Relaxed surfaces of NiTiO3 (R-3)

Miller indices refer to the conventional cell with roughly a = 5.0 Å, c = 13.8 Å. A slab's termination, or an adsorbate's site, needn't be the most stable one. Unless it was free, the lattice is the bulk crystal's, which may come from another functional.

A (10-14) slab (12 Ni, 36 O and 12 Ti atoms), relaxed in r2SCAN:
60
Lattice="5.0233 0 0 0 14.7751 0 0 0 22.6471" pbc="T T F"
O 1.492 1.555 7.42
O 1.492 8.943 7.42
O 4.221 2.66 8.106
O 4.221 10.048 8.107
O 0.675 6.291 8.186
O 0.675 13.679 8.186
Ti 0.179 0.667 8.417
Ti 0.179 8.055 8.417
Ni 0.037 4.384 8.523
Ni 0.037 11.771 8.523
Ti 2.596 2.158 8.705
Ti 2.596 9.545 8.705
O 3.358 0.315 9.011
Ni 2.432 5.932 9.035
O 3.358 7.703 9.011
Ni 2.432 13.319 9.035
O 1.849 3.95 9.121
O 1.849 11.338 9.121
O 0.985 1.24 9.943
O 0.985 8.627 9.943
O 4.034 5.058 10.056
O 4.034 12.446 10.056
O 3.251 2.376 10.78
O 3.251 9.763 10.78
O 1.701 6.006 10.892
O 1.701 13.394 10.892
Ni 2.522 0.473 11.042
Ni 2.522 7.861 11.042
Ti 2.519 4.033 11.069
Ti 2.519 11.421 11.069
Ni 5.013 1.83 11.605
Ti 5.016 5.658 11.578
Ni 5.013 9.218 11.605
Ti 5.016 13.046 11.578
O 0.811 3.685 11.755
O 0.811 11.072 11.755
O 4.284 7.315 11.868
O 4.284 14.703 11.867
O 3.501 4.633 12.591
O 3.501 12.02 12.592
O 1.526 1.064 12.704
O 1.526 8.451 12.704
O 0.663 5.741 13.526
O 0.663 13.128 13.526
O 4.176 1.988 13.636
Ni 0.079 3.759 13.613
O 4.176 9.376 13.636
Ni 0.079 11.147 13.613
Ti 4.939 0.146 13.942
Ti 4.939 7.533 13.942
Ni 2.475 5.307 14.124
Ni 2.475 12.695 14.124
Ti 2.333 1.636 14.23
Ti 2.333 9.024 14.23
O 1.837 3.4 14.461
O 3.314 7.031 14.541
O 1.837 10.787 14.461
O 3.314 14.418 14.541
O 1.02 0.748 15.227
O 1.02 8.136 15.227

A (10-14) slab with OH added as an adsorbate (1 H, 12 Ni, 37 O and 12 Ti atoms, net moment 1 μB), relaxed in r2SCAN with the first 38 atoms held:
62
Lattice="5.0233 0 0 0 14.7751 0 0 0 22.6471" pbc="T T F"
O 1.492 1.555 6.17
O 1.492 8.943 6.17
O 4.221 2.66 6.856
O 0.675 6.291 6.936
O 4.221 10.048 6.857
O 0.675 13.679 6.936
Ti 0.179 0.667 7.167
Ti 0.179 8.055 7.167
Ni 0.037 4.384 7.273
Ni 0.037 11.771 7.273
Ti 2.596 2.158 7.455
Ti 2.596 9.545 7.455
O 3.358 0.315 7.761
Ni 2.432 5.932 7.785
O 3.358 7.703 7.761
Ni 2.432 13.319 7.785
O 1.849 3.95 7.871
O 1.849 11.338 7.871
O 0.985 1.24 8.693
O 0.985 8.627 8.693
O 4.034 5.058 8.806
O 4.034 12.446 8.806
O 3.251 2.376 9.53
O 3.251 9.763 9.53
O 1.701 6.006 9.642
O 1.701 13.394 9.642
Ni 2.522 0.473 9.792
Ti 2.519 4.033 9.819
Ni 2.522 7.861 9.792
Ti 2.519 11.421 9.819
Ti 5.016 5.658 10.328
Ti 5.016 13.046 10.328
Ni 5.013 1.83 10.355
Ni 5.013 9.218 10.355
O 0.811 3.685 10.505
O 0.811 11.072 10.505
O 4.284 7.315 10.618
O 4.284 14.703 10.617
O 3.5 4.638 11.339
O 3.538 11.991 11.338
O 1.544 1.082 11.447
O 1.519 8.437 11.439
O 0.749 13.181 12.221
O 0.653 5.746 12.278
O 4.129 9.348 12.299
Ni 0.027 11.227 12.33
O 4.198 1.996 12.369
Ni 0.09 3.758 12.366
Ti 4.963 0.149 12.683
Ti 4.905 7.533 12.677
Ni 2.467 5.298 12.875
Ti 2.357 1.628 12.976
Ti 2.308 9.013 12.955
Ni 2.558 12.61 12.998
O 1.661 10.778 13.115
O 1.852 3.402 13.214
O 3.283 7.04 13.289
O 3.347 14.451 13.306
O 4.104 11.621 13.869
O 1.043 0.752 13.976
O 0.991 8.146 13.955
H 4.665 12.136 14.461

A (10-14) slab with OH added as an adsorbate (1 H, 12 Ni, 37 O and 12 Ti atoms, net moment 1 μB), relaxed in r2SCAN with the first 38 atoms held:
62
Lattice="5.0233 0 0 0 14.7751 0 0 0 22.6471" pbc="T T F"
O 1.492 1.555 6.17
O 1.492 8.943 6.17
O 4.221 2.66 6.856
O 0.675 6.291 6.936
O 4.221 10.048 6.857
O 0.675 13.679 6.936
Ti 0.179 0.667 7.167
Ti 0.179 8.055 7.167
Ni 0.037 4.384 7.273
Ni 0.037 11.771 7.273
Ti 2.596 2.158 7.455
Ti 2.596 9.545 7.455
O 3.358 0.315 7.761
Ni 2.432 5.932 7.785
O 3.358 7.703 7.761
Ni 2.432 13.319 7.785
O 1.849 3.95 7.871
O 1.849 11.338 7.871
O 0.985 1.24 8.693
O 0.985 8.627 8.693
O 4.034 5.058 8.806
O 4.034 12.446 8.806
O 3.251 2.376 9.53
O 3.251 9.763 9.53
O 1.701 6.006 9.642
O 1.701 13.394 9.642
Ni 2.522 0.473 9.792
Ti 2.519 4.033 9.819
Ni 2.522 7.861 9.792
Ti 2.519 11.421 9.819
Ti 5.016 5.658 10.328
Ti 5.016 13.046 10.328
Ni 5.013 1.83 10.355
Ni 5.013 9.218 10.355
O 0.811 3.685 10.505
O 0.811 11.072 10.505
O 4.284 7.315 10.618
O 4.284 14.703 10.617
O 3.497 12.096 11.321
O 3.523 4.588 11.397
O 1.504 8.389 11.445
O 1.638 0.921 11.548
Ni 2.53 13.793 11.866
O 4.324 2.136 12.236
O 0.646 5.652 12.241
Ni 0.044 3.84 12.33
O 0.68 13.211 12.264
O 4.166 9.359 12.393
Ni 0.081 11.196 12.404
Ti 0.128 0.271 12.737
Ti 4.92 7.551 12.694
Ni 2.449 5.304 12.933
Ti 2.319 8.978 13.008
O 1.628 3.478 13.172
O 3.355 6.922 13.315
O 1.664 10.55 13.255
O 3.434 14.734 13.299
Ti 2.558 1.807 13.412
O 1.018 7.97 13.983
O 1.049 0.926 14.11
O 3.536 2.392 14.812
H 4.42 2.065 15.038

A (10-14) slab with OH added as an adsorbate (1 H, 12 Ni, 37 O and 12 Ti atoms, net moment 1 μB), relaxed in r2SCAN with the first 38 atoms held:
62
Lattice="5.0233 0 0 0 14.7751 0 0 0 22.6471" pbc="T T F"
O 1.492 1.555 6.17
O 1.492 8.943 6.17
O 4.221 2.66 6.856
O 0.675 6.291 6.936
O 4.221 10.048 6.857
O 0.675 13.679 6.936
Ti 0.179 0.667 7.167
Ti 0.179 8.055 7.167
Ni 0.037 4.384 7.273
Ni 0.037 11.771 7.273
Ti 2.596 2.158 7.455
Ti 2.596 9.545 7.455
O 3.358 0.315 7.761
Ni 2.432 5.932 7.785
O 3.358 7.703 7.761
Ni 2.432 13.319 7.785
O 1.849 3.95 7.871
O 1.849 11.338 7.871
O 0.985 1.24 8.693
O 0.985 8.627 8.693
O 4.034 5.058 8.806
O 4.034 12.446 8.806
O 3.251 2.376 9.53
O 3.251 9.763 9.53
O 1.701 6.006 9.642
O 1.701 13.394 9.642
Ni 2.522 0.473 9.792
Ti 2.519 4.033 9.819
Ni 2.522 7.861 9.792
Ti 2.519 11.421 9.819
Ti 5.016 5.658 10.328
Ti 5.016 13.046 10.328
Ni 5.013 1.83 10.355
Ni 5.013 9.218 10.355
O 0.811 3.685 10.505
O 0.811 11.072 10.505
O 4.284 7.315 10.618
O 4.284 14.703 10.617
O 3.501 4.659 11.326
O 1.519 8.447 11.436
O 3.529 12.058 11.375
O 1.655 0.811 11.574
Ni 2.506 13.756 11.923
O 0.684 13.087 12.241
O 4.298 2.031 12.274
O 0.67 5.774 12.261
O 4.179 9.498 12.343
Ni 0.115 3.788 12.38
Ni 0.021 11.24 12.357
Ti 4.949 7.53 12.668
Ti 0.086 0.315 12.778
Ni 2.492 5.343 12.879
Ti 2.297 9.031 12.976
O 1.849 3.497 13.2
O 1.524 10.627 13.179
O 3.315 7.079 13.261
O 3.465 14.582 13.352
Ti 2.6 1.829 13.462
O 1.007 8.084 13.963
O 1.056 0.928 14.128
O 3.588 2.241 14.914
H 4.421 1.811 15.153

A (10-14) slab (12 Ni, 36 O and 12 Ti atoms), relaxed in HSE06+D4 with the first 38 atoms held:
60
Lattice="5.0233 0 0 0 14.7751 0 0 0 22.6471" pbc="T T F"
O 1.492 1.555 6.17
O 1.492 8.943 6.17
O 4.221 2.66 6.856
O 0.675 6.291 6.936
O 4.221 10.048 6.857
O 0.675 13.679 6.936
Ti 0.179 0.667 7.167
Ti 0.179 8.055 7.167
Ni 0.037 4.384 7.273
Ni 0.037 11.771 7.273
Ti 2.596 2.158 7.455
Ti 2.596 9.545 7.455
O 3.358 0.315 7.761
Ni 2.432 5.932 7.785
O 3.358 7.703 7.761
Ni 2.432 13.319 7.785
O 1.849 3.95 7.871
O 1.849 11.338 7.871
O 0.985 1.24 8.693
O 0.985 8.627 8.693
O 4.034 5.058 8.806
O 4.034 12.446 8.806
O 3.251 2.376 9.53
O 3.251 9.763 9.53
O 1.701 6.006 9.642
O 1.701 13.394 9.642
Ni 2.522 0.473 9.792
Ti 2.519 4.033 9.819
Ni 2.522 7.861 9.792
Ti 2.519 11.421 9.819
Ti 5.016 5.658 10.328
Ti 5.016 13.046 10.328
Ni 5.013 1.83 10.355
Ni 5.013 9.218 10.355
O 0.811 3.685 10.505
O 0.811 11.072 10.505
O 4.284 7.315 10.618
O 4.284 14.703 10.617
O 3.5 4.633 11.315
O 3.5 12.021 11.315
O 1.519 1.062 11.464
O 1.519 8.45 11.464
O 0.639 5.746 12.256
O 0.639 13.134 12.256
O 4.163 1.974 12.391
Ni 0.079 3.74 12.361
O 4.163 9.362 12.391
Ni 0.079 11.127 12.361
Ti 4.93 0.151 12.673
Ti 4.931 7.538 12.673
Ni 2.457 5.313 12.846
Ni 2.457 12.701 12.846
Ti 2.327 1.623 12.97
Ti 2.327 9.01 12.97
O 1.846 3.376 13.205
O 1.846 10.763 13.205
O 3.316 7.043 13.27
O 3.316 14.43 13.27
O 1.014 0.734 13.949
O 1.014 8.121 13.949

A (10-14) slab with OH added as an adsorbate (1 H, 12 Ni, 37 O and 12 Ti atoms, net moment 1 μB), relaxed in HSE06+D4 with the first 38 atoms held:
62
Lattice="5.0233 0 0 0 14.7751 0 0 0 22.6471" pbc="T T F"
O 1.492 1.555 6.17
O 1.492 8.943 6.17
O 4.221 2.66 6.856
O 0.675 6.291 6.936
O 4.221 10.048 6.857
O 0.675 13.679 6.936
Ti 0.179 0.667 7.167
Ti 0.179 8.055 7.167
Ni 0.037 4.384 7.273
Ni 0.037 11.771 7.273
Ti 2.596 2.158 7.455
Ti 2.596 9.545 7.455
O 3.358 0.315 7.761
Ni 2.432 5.932 7.785
O 3.358 7.703 7.761
Ni 2.432 13.319 7.785
O 1.849 3.95 7.871
O 1.849 11.338 7.871
O 0.985 1.24 8.693
O 0.985 8.627 8.693
O 4.034 5.058 8.806
O 4.034 12.446 8.806
O 3.251 2.376 9.53
O 3.251 9.763 9.53
O 1.701 6.006 9.642
O 1.701 13.394 9.642
Ni 2.522 0.473 9.792
Ti 2.519 4.033 9.819
Ni 2.522 7.861 9.792
Ti 2.519 11.421 9.819
Ti 5.016 5.658 10.328
Ti 5.016 13.046 10.328
Ni 5.013 1.83 10.355
Ni 5.013 9.218 10.355
O 0.811 3.685 10.505
O 0.811 11.072 10.505
O 4.284 7.315 10.618
O 4.284 14.703 10.617
O 3.496 4.638 11.311
O 3.554 11.975 11.315
O 1.511 8.432 11.444
O 1.538 1.082 11.453
O 0.726 13.184 12.191
O 0.624 5.752 12.254
O 4.105 9.331 12.297
Ni 0.019 11.217 12.311
O 4.186 1.983 12.369
Ni 0.086 3.736 12.365
Ti 4.956 0.153 12.663
Ti 4.884 7.537 12.656
Ni 2.444 5.299 12.846
Ti 2.289 8.997 12.938
Ti 2.351 1.613 12.964
Ni 2.551 12.614 12.97
O 1.626 10.754 13.088
O 1.858 3.376 13.207
O 3.278 7.048 13.269
O 3.349 14.47 13.281
O 4.106 11.605 13.838
O 1.036 0.735 13.947
O 0.98 8.133 13.924
H 4.674 12.088 14.442
